Relaxed surfaces of MoP (P-6m2)

Miller indices refer to the conventional cell with roughly a = 3.2 Å, c = 3.2 Å. A slab's termination, or an adsorbate's site, needn't be the most stable one. Unless it was free, the lattice is the bulk crystal's, which may come from another functional.

A (0001) slab with P beyond the crystal's formula (4 Mo and 5 P atoms), relaxed in r2SCAN:
9
Lattice="3.2347 0 0 -1.6173 2.8013 0 0 0 27.3076" pbc="T T F"
P 0 1.868 7.306
Mo 0 0 8.866
P 0 1.868 10.498
Mo 0 0 12.068
P 0 1.868 13.654
Mo 0 0 15.239
P 0 1.868 16.809
Mo 0 0 18.442
P 0 1.868 20.002

A (0001) slab (8 Mo and 8 P atoms), relaxed in r2SCAN:
16
Lattice="3.2347 0 0 0 5.6026 0 0 0 27.3076" pbc="T T F"
P 1.617 4.643 7.384
Mo 0 0.002 8.914
Mo 1.617 2.815 8.926
P 0 1.896 10.401
P 1.617 4.654 10.452
Mo 0 0.011 12.062
Mo 1.617 2.787 12.064
P 0 1.867 13.654
P 1.617 4.67 13.654
Mo 0 0.011 15.246
Mo 1.617 2.787 15.243
P 0 1.896 16.906
P 1.617 4.654 16.856
Mo 0 0.002 18.394
Mo 1.617 2.815 18.382
P 1.617 4.643 19.924
